Relaxed structures: amorphous Zr55Al36Ti9 oxide

A learned potential made each cell by melting and quenching, and DFT then relaxed it at 0 K.

A cell of the glass, with its volume free (Al14O67Ti3Zr20), relaxed in r2SCAN+rVV10:
104
Lattice="10.6379 0 0 0 10.6379 0 0 0 10.6379" pbc="T T T"
Zr 5.801 2.236 0.316
O 3.995 2.862 0.532
O 0.53 6.427 0.545
Al 8.782 0.389 0.64
Al 9.414 6.171 0.626
Zr 0.902 8.731 0.735
O 1.445 3.816 0.83
O 6.636 6.533 0.809
O 9.316 2.097 0.913
Zr 4.324 6.942 0.944
O 5.486 9.002 0.851
O 10.494 10.496 1.017
Zr 3.893 10.389 1.1
Zr 0.734 1.819 1.151
Al 7.241 8.303 1.16
O 7.023 3.546 1.448
O 8.962 7.643 1.525
O 2.935 8.479 1.474
O 4.833 5.02 1.646
O 9.527 4.94 1.889
Al 6.528 5.159 1.942
O 7.951 10.022 1.854
O 5.458 1.02 1.966
Zr 3.161 3.939 2.047
O 2.473 1.152 2.124
O 2.633 5.942 2.197
Zr 8.697 3.195 2.588
O 0.772 8.058 2.706
Zr 0.714 5.851 2.785
O 4.658 7.182 2.999
O 6.903 8.273 3.031
O 4.271 9.882 3.122
O 10.348 1.878 3.2
Zr 6.36 10.405 3.306
O 7.673 1.54 3.462
O 1.247 4.043 3.534
O 7.191 5.429 3.55
Zr 9.024 8.257 3.522
Zr 2.882 8.13 3.608
O 3.905 3.076 3.824
Zr 3.337 0.951 4.006
O 9.841 6.538 4.179
O 10.195 9.829 4.194
Ti 9.196 0.763 4.269
Ti 5.847 6.97 4.339
O 9.175 3.731 4.566
O 2.023 6.608 4.595
O 2.378 9.775 4.707
O 7.788 9.987 4.835
O 5.097 0.717 5.066
O 1.851 1.506 5.198
Al 4.1 4.13 5.239
O 5.143 5.506 5.186
O 7.668 7.403 5.223
O 4.819 8.248 5.243
Zr 0.499 3.127 5.256
Zr 8.509 5.444 5.382
O 9.986 1.339 5.742
O 2.44 4.268 5.903
Zr 0.818 10.319 5.931
O 0.919 8.144 6.369
O 10.341 5.109 6.486
Zr 1.634 6.231 6.541
Zr 7.83 8.948 6.638
O 4.596 3.29 6.766
O 6.844 2.218 6.913
Zr 5.122 1.081 6.999
Al 4.55 8.218 6.961
O 9.598 9.68 6.993
O 1.018 2.748 7.261
O 7.645 4.996 7.274
O 3.435 6.92 7.351
Al 2.749 3.227 7.461
O 8.907 7.292 7.649
O 6.248 7.943 7.559
Al 6.259 3.809 7.654
O 4.406 9.785 7.719
O 6.866 10.549 7.758
O 1.318 10.138 7.852
O 3.287 1.574 7.993
Ti 10.579 8.398 8.025
Al 9.756 5.587 8.243
O 0.66 6.601 8.414
Al 7.627 1.485 8.486
O 9.263 1.806 8.508
O 2.605 4.633 8.52
O 5.459 5.164 8.6
Al 0.048 2.644 8.705
Al 3.876 5.951 8.8
Al 2.208 0.505 8.963
Zr 6.948 6.574 9.005
O 6.502 2.819 9.16
O 10.624 4.315 9.242
Zr 5.85 9.499 9.376
O 4.921 7.442 9.555
O 8.681 5.809 9.737
O 1.129 1.707 9.779
O 10.401 8.699 9.759
O 7.472 8.417 9.942
O 4.797 0.498 10.038
Al 1.428 5.137 10.037
O 7.42 0.591 10.157
O 2.96 6.116 10.319
O 2.329 10.085 10.395

A cell of the glass, with its volume free (Al14O67Ti3Zr20), relaxed in r2SCAN+rVV10:
104
Lattice="10.6036 0 0 0 10.6036 0 0 0 10.6036" pbc="T T T"
O 6.881 8.838 0.287
Zr 10.054 7.2 0.361
O 2.373 9.206 0.444
Al 10.542 3.624 0.454
Zr 2.9 6.927 0.592
Zr 7.374 2.738 0.693
O 7.685 4.777 0.657
O 4.704 7.624 0.748
O 5.169 3.833 0.795
O 10.236 5.302 0.941
O 8.538 0.923 0.973
Al 2.691 2.121 0.967
O 3.79 0.777 1.085
O 0.895 2.154 1.098
O 8.442 7.293 1.844
O 1.38 7.516 1.946
O 9.213 3.169 1.95
Zr 6.391 7.85 1.99
O 5.3 9.659 1.962
Al 1.526 9.266 2.12
O 3.076 5.631 2.166
O 6.406 2.212 2.445
Zr 9.923 1.246 2.452
O 3.109 2.825 2.566
Zr 8.771 5.191 2.589
Al 4.255 0.198 2.668
Zr 4.627 4.318 2.662
O 6.348 5.675 2.738
O 10.49 9.76 2.682
O 0.824 4.462 3.021
Al 1.358 6.132 3.156
O 2.705 10.033 3.189
O 10.206 6.577 3.3
O 7.31 9.025 3.442
Al 1.76 3.207 3.672
Zr 9.16 8.22 3.815
O 8.562 1.136 3.915
O 0.825 1.76 4.065
Ti 6.85 2.393 4.18
O 7.915 3.848 4.212
O 5.335 7.716 4.172
O 4.757 0.237 4.357
O 4.434 5.531 4.423
O 5.148 3.131 4.47
Al 6.253 6.084 4.534
O 8.015 6.416 4.524
O 2.102 7.013 4.603
Al 3.823 7.134 5.022
Al 3.028 10.293 4.977
O 2.464 3.96 5.137
Zr 6.081 9.411 5.208
O 1.284 9.882 5.437
O 10.182 4.643 5.509
Al 8.583 0.618 5.592
O 10.005 7.782 5.608
Al 0.946 1.1 5.737
O 8.179 9.53 5.682
O 3.78 8.868 5.817
O 7.09 1.488 5.943
Ti 8.48 4.824 5.921
O 6.309 5.012 6.027
Zr 4.385 4.212 6.09
O 2.753 1.036 6.2
Al 1.157 4.435 6.262
Zr 1.225 7.99 6.357
O 9.964 1.018 6.482
O 6.455 7.782 6.527
O 4.066 6.393 6.714
O 0.986 2.755 6.924
O 5.447 10.385 7.04
O 1.24 5.934 7.222
O 8.395 6.053 7.305
Zr 8.689 8.066 7.272
O 8.571 3.616 7.437
O 4.85 2.632 7.646
Al 3.967 9.53 7.626
O 3.018 4.119 7.777
Ti 5.439 6.971 7.781
O 2.395 8.669 7.914
O 10.525 8.725 7.904
Zr 6.442 1.32 7.997
Zr 2.669 1.997 8.104
Zr 9.97 2.323 8.262
O 7.676 9.241 8.394
O 8.41 1.056 8.623
Al 1.779 5.365 8.843
O 4.818 8.39 8.759
O 3.474 0.124 8.891
O 0.933 0.964 8.859
O 6.033 5.592 8.85
Zr 8.02 4.927 9.138
Zr 1.243 9.597 9.278
O 6.65 3.13 9.361
O 0.775 3.967 9.406
Zr 4.69 3.997 9.469
O 8.804 6.799 9.549
O 3.344 5.564 9.764
O 6.17 0.541 9.917
O 1.204 6.882 9.859
O 3.175 2.686 9.989
O 9.148 3.163 9.992
Zr 8.191 10.087 10.098
O 10.128 9.29 10.491
Zr 4.806 9.757 10.575
